Relaxed structures from a DFT study of an O vacancy near the interface of amorphous HfO2 on amorphous InGa3Zn2O8

They can include metastable forms and reference structures, such as a clean host or a free molecule. Learned potentials proposed many of the starting structures, and made any amorphous part.

A reaction's end (Ga30H2Hf40In10O159Zn20, charge +2), relaxed in r2SCAN:
261
Lattice="11 0 0 0 11 0 0 0 25.96" pbc="T T T"
O 6.316 8.401 0.015
Ga 0.868 4.875 0.189
O 0.607 1.32 0.327
Ga 1.829 9.352 0.532
O 4.518 5.758 0.724
O 4.298 10.986 0.664
O 0.602 8.007 0.782
O 10.265 5.846 0.94
O 3.468 8.466 0.918
Zn 4.77 1.894 0.972
In 9.723 2.44 1.06
O 7.688 9.969 1.354
Zn 7.275 0.859 1.74
O 1.831 5.514 1.685
O 7.185 5.875 1.704
Zn 7.09 7.979 1.798
In 9.777 9.835 1.839
O 1.022 10.354 1.905
Ga 1.389 1.285 2.08
O 3.146 2.016 2.145
O 6.22 2.613 2.141
Zn 5.723 4.572 2.06
Ga 4.515 9.765 2.097
O 0.587 3.024 2.338
Ga 0.505 6.78 2.269
O 9.059 7.792 2.328
In 3.469 6.772 2.447
O 9.342 0.874 2.473
O 8.918 3.727 2.545
Ga 8.898 5.611 2.51
Zn 2.612 3.833 2.647
O 5.249 8.067 2.866
O 5.774 0.045 3.006
O 1.696 7.856 3.177
O 4.239 4.874 3.336
O 3.339 10.156 3.467
Zn 7.576 2.864 3.602
O 10.579 5.799 3.555
Zn 4.056 1.01 3.656
Ga 1.496 9.67 3.702
Ga 0.14 4.053 3.837
O 1.171 0.739 4.029
O 10.322 9.633 4.001
O 8.161 6.041 4.282
In 10.093 0.787 4.498
O 1.874 4.265 4.522
In 9.091 7.921 4.484
Ga 6.756 10.618 4.479
Ga 5.505 7.828 4.709
O 7.13 8.854 4.702
O 3.501 6.883 4.83
O 8.037 0.93 4.95
O 10.235 2.935 4.989
O 6.637 3.516 5.095
Ga 3.45 5.022 5.084
O 3.706 1.921 5.251
Ga 7.228 5.152 5.544
O 1.652 9.369 5.588
O 5.89 6.379 5.733
O 5.903 0.195 6.013
In 1.948 1.123 5.974
Ga 2.807 8.06 6.032
Zn 5.106 2.824 6.128
O 4.622 8.629 6.369
O 9.749 7.866 6.467
O 10.85 0.303 6.577
Ga 10.515 3.34 6.746
O 4.058 4.468 6.749
Zn 0.015 9.305 6.654
Ga 7.488 1.064 6.77
Ga 4.795 10.311 7.14
O 1.161 2.647 7.214
O 10.46 5.102 7.19
O 7.864 5.181 7.312
O 3.094 10.972 7.419
O 9.167 2.267 7.547
Zn 5.65 7.122 7.45
O 6.35 2.31 7.57
Ga 9.066 6.598 7.621
O 2.132 7.429 7.636
O 8.346 10.705 7.791
Zn 0.863 6.011 7.951
Ga 9.949 0.587 8.227
O 7.382 7.59 8.281
In 7.822 3.539 8.644
Ga 3.917 4.596 8.592
O 0.47 9.724 8.638
O 5.818 10.332 8.664
Zn 1.769 2.339 8.92
Ga 7.492 9.37 8.885
Ga 2.262 10.211 8.883
O 4.583 6.402 8.958
O 3.781 2.833 9.133
Zn 5.596 1.426 9.166
O 10.254 6.856 9.159
O 2.244 5.379 9.298
Ga 2.874 7.329 9.387
O 3.571 9.072 9.548
O 7.361 1.848 9.941
O 2.054 0.641 9.984
O 6.395 4.468 9.973
Ga 10.785 8.638 10.006
O 10.028 0.926 10.068
O 9.005 9.257 10.106
In 6.422 6.541 10.257
O 9.134 4.035 10.411
O 1.092 2.935 10.643
Ga 9.678 5.795 10.637
O 1.432 7.777 10.592
O 6.506 8.78 10.567
Ga 4.931 9.844 10.695
O 4.934 0.692 10.808
Ga 1.713 4.622 10.939
Ga 8.411 0.855 11.027
In 3.372 1.994 11.147
Zn 0.603 0.398 11.215
O 8.292 6.782 11.207
Zn 7.279 3.447 11.343
O 3.41 4.141 11.533
O 0.182 5.351 11.622
Ga 8.088 8.702 11.704
O 0.125 9.561 11.837
In 10.319 3.044 12.016
O 5.287 6.566 11.983
H 5.352 3.402 12.337
O 8.087 10.6 12.315
O 4.559 9.346 12.425
O 8.091 2.137 12.491
Ga 3.95 5.537 12.527
Ga 1.204 8.091 12.512
O 2.834 0.977 12.839
H 5.58 2.862 12.814
O 10.959 1.249 12.873
O 2.336 6.476 12.88
Zn 5.779 8.03 13.231
O 1.246 3.591 13.409
O 10.705 7.349 13.365
O 7.69 8.194 13.414
Zn 10.161 10.403 13.406
O 9.649 4.257 13.595
Zn 3.466 10.259 13.614
Hf 0.311 5.437 13.805
Hf 7.402 0.83 14.134
O 2.116 8.71 14.126
Hf 1.68 1.837 14.219
O 4.206 5.312 14.337
Zn 9.041 7.485 14.582
O 5.673 1.938 14.807
O 6.912 4.604 14.91
Hf 3.162 7.071 14.85
O 8.801 10.661 14.889
O 4.968 7.941 14.999
O 0.338 10.697 14.989
O 6.088 10.53 15.219
O 8.526 2.141 15.277
Hf 5.104 3.819 15.309
O 1.634 5.747 15.336
O 2.991 10.95 15.39
O 3.125 2.817 15.499
Hf 8.708 4.177 15.462
O 9.989 5.88 15.472
O 0.622 1.974 15.936
Hf 9.933 0.872 16.13
O 7.983 7.799 16.243
Hf 1.42 9.533 16.201
Hf 4.687 0.646 16.293
Hf 6.222 8.817 16.42
O 2.649 7.827 16.65
O 10.892 8.096 16.69
O 10.942 4.083 16.999
Hf 0.51 6.127 16.986
Hf 1.838 3.046 17.227
O 5.324 4.158 17.204
O 8.291 4.498 17.427
O 4.774 9.894 17.511
O 10.161 10.433 17.554
O 6.024 1.299 17.683
O 5.453 7.322 17.659
Hf 9.118 8.57 17.822
O 3.5 1.89 17.907
O 9.465 1.889 17.89
O 7.431 9.755 17.947
O 2.122 10.207 17.895
O 2.112 4.949 17.977
Hf 6.778 5.76 18.047
Hf 3.611 8.212 18.47
O 1.025 1.855 18.684
Hf 9.969 3.732 18.789
O 10.666 5.874 18.837
O 8.15 6.989 18.816
Hf 5.261 2.882 18.886
O 1.647 7.681 19.085
Hf 6.553 0.114 19.341
Hf 10.149 0.551 19.285
Hf 2.689 0.563 19.372
O 6.029 4.837 19.567
O 10.093 8.492 19.604
O 3.795 6.523 19.673
O 6.96 2.196 19.856
Hf 1.753 5.756 19.892
O 4.687 1.014 20.013
O 8.697 4.609 20.061
O 3.436 9.552 20.051
O 0.636 4.039 20.244
O 0.809 10.833 20.22
O 8.449 10.899 20.178
O 9.83 2.216 20.474
O 4.148 3.489 20.463
Hf 9.445 6.515 20.462
Hf 0.873 8.839 20.61
O 6.215 9.836 20.963
O 2.37 1.691 21.155
Hf 4.686 5.376 21.233
O 0.369 6.83 21.298
Hf 7.669 3.358 21.361
O 8.123 7.73 21.404
Hf 0.57 2.449 21.494
O 2.61 5.615 21.73
Hf 4.412 9.106 21.869
Hf 8.151 9.679 21.875
O 6.594 4.935 22.046
O 5.316 7.234 22.011
O 10.298 9.535 21.988
Hf 4.213 2.072 22.053
O 2.324 8.47 22.105
O 9.086 5.577 22.364
O 4.235 0.014 22.526
O 6.236 2.204 22.514
O 4.215 4.029 22.928
Hf 7.236 6.694 22.949
O 8.7 2.836 23.013
O 0.476 3.559 23.119
Hf 1.645 6.801 23.087
O 0.434 1 23.201
O 7.233 8.74 23.532
O 8.702 10.806 23.544
Hf 10.707 10.226 23.802
Hf 9.631 4.441 23.933
O 3.177 1.751 24.037
O 0.337 8.245 23.964
O 4.297 8.959 24.015
Hf 7.107 2.216 24.426
O 3.123 6.399 24.395
O 0.325 5.827 24.509
O 5.816 6.001 24.479
Hf 1.261 2.225 24.639
Hf 3.928 10.893 24.563
O 6.067 0.335 24.683
O 8.553 6.481 24.656
Hf 4.139 4.515 24.828
O 1.918 10.301 24.934
O 8.045 3.91 25.157
Hf 7.505 10.003 25.184
O 5.421 3.027 25.413
Hf 10.207 7.392 25.397
Hf 4.657 7.493 25.355
O 10.689 3.515 25.522
O 2.332 3.853 25.485
O 9.622 9.43 25.549
Zn 7.21 5.503 25.807
O 8.197 1.252 25.9

A reaction's end (Ga30H2Hf40In10O159Zn20, charge +2), relaxed in HSE06:
261
Lattice="11 0 0 0 11 0 0 0 25.96" pbc="T T T"
O 6.322 8.389 0.017
Ga 0.867 4.862 0.199
O 0.623 1.323 0.358
Ga 1.824 9.34 0.554
O 4.512 5.753 0.722
O 4.292 10.982 0.658
O 0.623 7.975 0.775
O 10.27 5.836 0.944
O 3.47 8.463 0.917
Zn 4.759 1.888 0.996
In 9.735 2.433 1.092
O 7.705 9.96 1.341
Zn 7.281 0.853 1.728
O 1.833 5.493 1.692
O 7.193 5.867 1.713
Zn 7.096 7.968 1.808
In 9.773 9.831 1.857
O 1.006 10.341 1.917
Ga 1.388 1.277 2.115
O 6.22 2.605 2.146
Zn 5.728 4.572 2.101
Ga 4.503 9.762 2.095
O 3.139 2.01 2.169
Ga 0.509 6.761 2.274
O 9.074 7.789 2.335
O 0.58 3.007 2.378
O 9.338 0.868 2.482
O 8.898 3.717 2.538
Ga 8.905 5.596 2.533
In 3.461 6.76 2.461
Zn 2.62 3.826 2.688
O 5.222 8.061 2.867
O 5.765 0.034 2.987
O 1.702 7.847 3.161
O 4.234 4.891 3.356
O 3.321 10.158 3.447
Zn 7.571 2.858 3.618
O 10.594 5.768 3.551
Zn 4.04 0.993 3.681
Ga 1.49 9.657 3.714
Ga 0.166 4.042 3.881
O 10.304 9.638 3.993
O 1.165 0.732 4.054
O 8.181 6.053 4.287
In 10.089 0.782 4.51
In 9.077 7.939 4.49
Ga 6.75 10.617 4.457
O 1.899 4.244 4.557
Ga 5.479 7.844 4.705
O 7.117 8.856 4.662
O 8.031 0.922 4.946
O 3.472 6.868 4.861
O 10.239 2.932 5.018
O 6.62 3.554 5.082
Ga 3.466 5.024 5.137
O 3.702 1.901 5.279
Ga 7.23 5.178 5.548
O 1.633 9.343 5.581
O 5.9 6.411 5.729
O 5.888 0.182 5.979
In 1.922 1.173 5.993
Zn 5.096 2.854 6.132
Ga 2.771 8.037 6.061
O 4.582 8.657 6.322
O 9.746 7.886 6.454
O 10.806 0.3 6.575
Zn 0.028 9.308 6.685
Ga 7.464 1.038 6.756
Ga 10.475 3.349 6.784
O 4.094 4.482 6.802
Ga 4.747 10.332 7.099
O 10.519 5.113 7.207
O 1.096 2.607 7.261
O 7.948 5.164 7.27
Zn 5.645 7.198 7.428
O 3.053 10.991 7.42
O 6.345 2.273 7.55
O 9.128 2.293 7.593
Ga 9.119 6.591 7.6
O 2.053 7.46 7.657
O 8.314 10.727 7.822
Zn 0.939 5.909 8.052
Ga 9.921 0.612 8.222
O 7.399 7.599 8.243
In 7.721 3.568 8.649
O 5.79 10.324 8.602
Ga 4.24 4.614 8.697
O 0.438 9.807 8.688
O 4.532 6.607 8.917
Ga 7.466 9.358 8.866
Ga 2.231 10.316 8.927
Zn 1.815 2.492 8.962
Zn 5.557 1.392 9.123
O 3.785 2.829 9.154
O 10.211 6.867 9.181
O 2.312 5.409 9.402
Ga 2.836 7.367 9.386
O 6.029 4.59 9.482
O 3.476 9.14 9.599
O 2.048 0.754 10.035
Ga 10.756 8.665 10.013
O 9.898 0.936 10.071
O 7.201 2.013 10.055
O 8.973 9.262 10.142
In 6.35 6.556 10.191
O 8.817 4.144 10.495
O 6.444 8.771 10.508
O 0.813 3.061 10.552
Ga 9.567 5.839 10.636
O 1.378 7.801 10.601
Ga 4.887 9.811 10.696
O 4.958 0.636 10.787
Ga 8.281 0.884 11.002
Ga 1.638 4.63 10.987
Zn 0.519 0.506 11.152
In 3.506 1.99 11.152
O 8.167 6.811 11.188
Zn 7.026 3.419 11.506
O 3.329 4.06 11.556
O 0.067 5.405 11.622
Ga 7.984 8.74 11.688
O 0.171 9.637 11.842
O 5.232 6.585 11.928
In 10.172 3.083 11.996
O 7.744 10.635 12.224
O 4.516 9.336 12.427
O 8.263 2.09 12.495
H 5.879 3.871 12.499
Ga 4.018 5.421 12.486
Ga 1.241 8.111 12.485
O 2.95 1.094 12.905
O 0.051 1.325 12.892
O 2.363 6.437 12.852
Zn 5.743 8.03 13.2
O 1.282 3.737 13.306
O 10.727 7.433 13.377
O 7.664 8.19 13.399
Zn 10.354 10.418 13.43
Zn 3.472 10.312 13.602
O 9.689 4.252 13.682
Hf 0.301 5.514 13.773
Hf 7.434 0.82 14.066
Hf 1.681 2.023 14.094
H 7.068 5.074 14.115
O 2.161 8.682 14.11
O 4.299 5.285 14.308
Zn 9.065 7.562 14.563
O 8.882 10.677 14.736
O 5.705 1.899 14.826
Hf 3.191 7.015 14.796
O 7.052 4.657 14.983
O 4.992 7.888 14.996
O 0.352 10.604 15.096
O 6.18 10.484 15.249
O 8.578 2.116 15.278
Hf 5.056 3.725 15.292
O 1.642 5.736 15.315
O 3.07 10.876 15.424
O 3.131 2.912 15.474
O 10.032 5.934 15.484
Hf 9.02 4.09 15.651
O 0.637 1.99 15.829
Hf 9.97 0.82 16.099
O 8.037 7.819 16.229
Hf 1.545 9.479 16.177
Hf 4.769 0.536 16.308
Hf 6.242 8.747 16.418
O 2.683 7.728 16.64
O 10.948 8.098 16.753
O 10.87 4.066 16.93
Hf 0.556 6.152 16.984
Hf 1.844 2.994 17.194
O 5.386 4.082 17.166
O 8.275 4.46 17.457
O 4.782 9.807 17.489
O 10.028 10.42 17.567
O 6.042 1.23 17.719
O 5.474 7.25 17.656
Hf 9.121 8.536 17.845
O 3.51 1.86 17.868
O 9.531 1.9 17.866
O 2.152 10.145 17.905
O 2.074 4.87 17.966
O 7.394 9.662 18.004
Hf 6.774 5.699 18.074
Hf 3.629 8.139 18.473
O 1.043 1.802 18.629
Hf 10.026 3.705 18.849
O 10.69 5.807 18.835
O 8.162 6.927 18.815
Hf 5.267 2.819 18.891
O 1.666 7.619 19.085
Hf 10.162 0.535 19.264
Hf 6.572 0.06 19.376
Hf 2.697 0.523 19.357
O 6.038 4.756 19.581
O 3.797 6.432 19.649
O 10.104 8.425 19.619
O 6.957 2.145 19.879
Hf 1.759 5.702 19.9
O 4.678 0.972 20
O 3.478 9.491 20.041
O 8.724 4.556 20.08
O 0.818 10.783 20.182
O 8.476 10.861 20.181
O 0.66 3.977 20.26
O 9.869 2.174 20.468
O 4.154 3.443 20.469
Hf 9.45 6.482 20.468
Hf 0.877 8.795 20.609
O 6.239 9.823 21.006
O 2.363 1.649 21.143
Hf 4.679 5.332 21.249
O 0.382 6.783 21.293
Hf 7.636 3.341 21.373
O 8.134 7.701 21.406
Hf 0.572 2.391 21.54
O 2.615 5.591 21.734
Hf 4.422 9.082 21.88
Hf 8.184 9.647 21.886
O 5.314 7.208 21.994
O 10.332 9.508 21.992
Hf 4.201 2.042 22.064
O 6.583 4.92 22.055
O 2.326 8.439 22.096
O 9.076 5.557 22.368
O 6.221 2.192 22.527
O 4.229 10.991 22.531
O 4.205 4.002 22.934
O 8.688 2.824 23.004
Hf 7.238 6.677 22.955
O 0.471 3.528 23.138
Hf 1.651 6.778 23.095
O 0.443 0.979 23.223
O 7.256 8.712 23.534
O 8.733 10.761 23.551
Hf 10.736 10.189 23.818
Hf 9.627 4.422 23.939
O 3.166 1.722 24.038
O 0.347 8.213 23.968
O 4.298 8.94 24.018
Hf 7.095 2.208 24.44
O 3.133 6.386 24.392
O 0.326 5.803 24.512
O 5.818 5.993 24.483
Hf 3.927 10.87 24.571
O 6.079 0.312 24.685
Hf 1.263 2.216 24.669
O 8.566 6.46 24.654
Hf 4.142 4.509 24.835
O 1.911 10.279 24.949
O 8.032 3.905 25.137
Hf 7.521 9.984 25.184
O 5.408 3.013 25.416
Hf 10.217 7.37 25.409
Hf 4.66 7.481 25.374
O 10.682 3.502 25.54
O 2.331 3.844 25.483
O 9.643 9.406 25.556
Zn 7.221 5.498 25.816
O 8.203 1.258 25.899

A reaction's end (Ga30H2Hf40In10O159Zn20, charge +2), relaxed in HSE06:
261
Lattice="11 0 0 0 11 0 0 0 25.96" pbc="T T T"
O 6.314 8.406 0.027
Ga 0.873 4.87 0.198
O 0.627 1.332 0.358
Ga 1.825 9.35 0.554
O 4.513 5.76 0.74
O 4.284 10.989 0.665
O 0.608 8 0.793
O 3.465 8.467 0.924
Zn 4.761 1.894 0.989
O 10.276 5.845 0.95
In 9.744 2.435 1.086
O 7.715 9.967 1.347
Zn 7.286 0.859 1.721
O 1.835 5.497 1.698
O 7.199 5.87 1.716
Zn 7.1 7.972 1.801
In 9.785 9.835 1.853
O 1.022 10.352 1.927
Ga 1.399 1.281 2.111
O 6.221 2.613 2.146
Zn 5.721 4.583 2.089
Ga 4.499 9.764 2.095
O 3.148 2.014 2.176
Ga 0.517 6.77 2.276
O 9.075 7.796 2.337
O 0.596 3.009 2.385
O 9.352 0.873 2.484
O 8.916 3.723 2.537
Ga 8.918 5.603 2.52
In 3.465 6.757 2.466
Zn 2.629 3.829 2.7
O 5.219 8.062 2.872
O 5.77 0.037 2.981
O 1.713 7.849 3.169
O 4.241 4.887 3.376
O 3.335 10.157 3.468
Zn 7.571 2.876 3.598
O 10.605 5.777 3.556
Zn 4.052 0.998 3.679
Ga 1.503 9.657 3.725
Ga 0.177 4.051 3.877
O 10.314 9.641 4.002
O 1.177 0.728 4.066
O 8.197 6.054 4.282
Ga 6.758 10.608 4.44
In 10.1 0.79 4.508
In 9.08 7.944 4.482
O 1.907 4.242 4.579
Ga 5.473 7.844 4.705
O 7.115 8.848 4.668
O 8.041 0.902 4.949
O 3.468 6.857 4.88
O 10.257 2.939 5.019
O 6.641 3.55 5.085
Ga 3.475 5.016 5.163
O 3.716 1.901 5.284
Ga 7.235 5.184 5.526
O 1.636 9.322 5.599
O 5.896 6.401 5.716
O 5.889 0.16 5.969
In 1.939 1.162 5.996
Zn 5.105 2.862 6.125
Ga 2.765 8.012 6.087
O 4.585 8.635 6.345
O 9.738 7.888 6.452
O 10.823 0.311 6.584
Ga 7.455 1.005 6.745
Zn 0.013 9.32 6.673
Ga 10.521 3.346 6.778
O 4.118 4.481 6.847
Ga 4.756 10.317 7.099
O 1.142 2.619 7.262
O 10.535 5.102 7.253
O 7.933 5.192 7.265
Zn 5.645 7.178 7.417
O 3.065 10.974 7.424
O 6.357 2.269 7.527
O 9.17 2.294 7.577
Ga 9.152 6.581 7.593
O 2.093 7.402 7.692
O 8.331 10.724 7.819
Zn 0.954 5.877 8.143
Ga 9.931 0.621 8.232
O 7.384 7.6 8.264
In 7.757 3.553 8.563
O 5.802 10.342 8.6
O 0.447 9.793 8.675
Ga 4.237 4.589 8.763
O 4.58 6.54 8.941
Ga 7.47 9.37 8.868
Ga 2.245 10.267 8.918
Zn 1.842 2.467 8.962
Zn 5.549 1.389 9.123
O 3.827 2.796 9.175
O 10.242 6.884 9.169
Ga 2.86 7.334 9.424
O 2.355 5.383 9.501
O 3.516 9.105 9.594
O 6.12 4.524 9.674
O 2.057 0.702 10.023
O 7.239 1.978 9.968
Ga 10.765 8.678 10.014
O 9.914 0.958 10.088
O 8.979 9.266 10.131
In 6.394 6.6 10.171
O 8.936 4.13 10.386
O 6.461 8.791 10.528
O 0.951 3.001 10.609
Ga 9.621 5.847 10.618
O 1.386 7.82 10.605
Ga 4.891 9.808 10.731
O 4.981 0.635 10.822
Ga 8.278 0.906 11.009
Ga 1.72 4.573 11.135
Zn 0.539 0.496 11.178
In 3.464 1.931 11.168
O 8.209 6.801 11.176
Zn 7.168 3.525 11.27
O 3.496 4.022 11.597
O 0.085 5.36 11.612
Ga 8.017 8.756 11.693
O 0.147 9.633 11.85
O 5.31 6.522 11.946
In 10.191 3.071 11.956
O 7.805 10.653 12.238
H 6.636 4.941 12.408
O 4.507 9.297 12.443
O 8.112 2.181 12.452
Ga 3.985 5.485 12.517
Ga 1.214 8.109 12.492
O 2.361 6.436 12.816
O 2.882 1.029 12.907
O 0.011 1.348 12.887
H 6.966 4.482 12.943
O 1.343 3.771 13.235
Zn 5.765 8.003 13.225
O 10.7 7.395 13.346
O 7.677 8.204 13.388
Zn 10.326 10.438 13.438
O 9.699 4.196 13.65
Zn 3.453 10.264 13.636
Hf 0.262 5.493 13.78
Hf 7.395 0.824 14.087
Hf 1.704 2.063 14.111
O 2.127 8.66 14.11
O 4.263 5.288 14.326
Zn 9.032 7.522 14.57
O 8.862 10.691 14.747
O 5.65 1.924 14.804
Hf 3.176 7.029 14.826
O 6.966 4.552 14.99
O 4.982 7.905 15.004
O 0.347 10.609 15.087
O 6.159 10.513 15.25
O 8.53 2.107 15.276
Hf 5.136 3.795 15.34
O 1.612 5.753 15.299
O 3.096 2.898 15.474
Hf 8.782 4.126 15.54
O 9.978 5.889 15.465
O 3.067 10.829 15.452
O 0.623 2.006 15.804
Hf 9.962 0.845 16.093
O 8.02 7.826 16.231
Hf 1.495 9.474 16.213
Hf 4.735 0.58 16.313
Hf 6.235 8.773 16.437
O 2.696 7.757 16.646
O 10.928 8.06 16.741
O 10.913 4.055 16.975
Hf 0.513 6.091 16.982
Hf 1.832 3.008 17.193
O 5.343 4.126 17.24
O 8.305 4.464 17.48
O 4.801 9.844 17.528
O 10.084 10.412 17.545
O 6.044 1.258 17.708
O 5.486 7.27 17.671
Hf 9.132 8.539 17.838
O 3.514 1.856 17.867
O 9.512 1.877 17.865
O 2.149 10.126 17.928
O 2.094 4.902 17.953
O 7.418 9.689 17.985
Hf 6.781 5.701 18.093
Hf 3.631 8.158 18.484
O 1.048 1.774 18.612
Hf 9.989 3.704 18.815
O 8.169 6.94 18.818
Hf 5.261 2.828 18.906
O 10.691 5.826 18.852
O 1.678 7.635 19.105
Hf 10.168 0.525 19.259
Hf 6.567 0.069 19.358
Hf 2.695 0.527 19.359
O 6.072 4.758 19.62
O 10.11 8.447 19.617
O 3.811 6.444 19.656
O 6.957 2.149 19.88
Hf 1.764 5.709 19.892
O 4.677 0.985 20.006
O 8.738 4.572 20.107
O 3.477 9.503 20.058
O 0.673 3.975 20.234
O 0.821 10.793 20.201
O 8.471 10.864 20.171
O 9.875 2.172 20.45
O 4.149 3.461 20.477
Hf 9.456 6.498 20.476
Hf 0.884 8.805 20.613
O 6.234 9.833 20.997
O 2.363 1.658 21.143
Hf 4.681 5.348 21.257
O 0.385 6.796 21.301
Hf 7.618 3.362 21.364
O 8.127 7.716 21.407
Hf 0.57 2.408 21.518
O 2.616 5.603 21.735
Hf 4.426 9.095 21.883
Hf 8.178 9.663 21.879
O 5.314 7.221 22.006
O 10.322 9.514 21.996
Hf 4.197 2.051 22.064
O 6.582 4.934 22.085
O 2.329 8.452 22.11
O 9.083 5.595 22.389
O 4.235 0.002 22.539
O 6.215 2.203 22.532
O 4.2 4.011 22.94
O 8.683 2.843 22.99
Hf 7.241 6.696 22.963
O 0.464 3.537 23.131
Hf 1.653 6.79 23.093
O 0.441 0.988 23.224
O 7.247 8.732 23.536
O 8.725 10.778 23.551
Hf 10.729 10.202 23.812
Hf 9.632 4.427 23.93
O 3.166 1.733 24.041
O 0.351 8.226 23.974
O 4.298 8.952 24.027
Hf 7.098 2.22 24.434
O 3.131 6.393 24.403
O 0.329 5.814 24.518
O 5.814 6.005 24.497
Hf 3.927 10.881 24.574
O 6.079 0.328 24.7
Hf 1.261 2.224 24.661
O 8.557 6.49 24.673
Hf 4.142 4.518 24.834
O 1.915 10.291 24.953
O 8.039 3.914 25.133
Hf 7.521 9.995 25.184
O 5.413 3.026 25.42
Hf 10.22 7.38 25.408
Hf 4.657 7.491 25.376
O 10.686 3.512 25.54
O 2.333 3.851 25.485
O 9.642 9.42 25.555
Zn 7.224 5.503 25.816
O 8.209 1.272 25.902
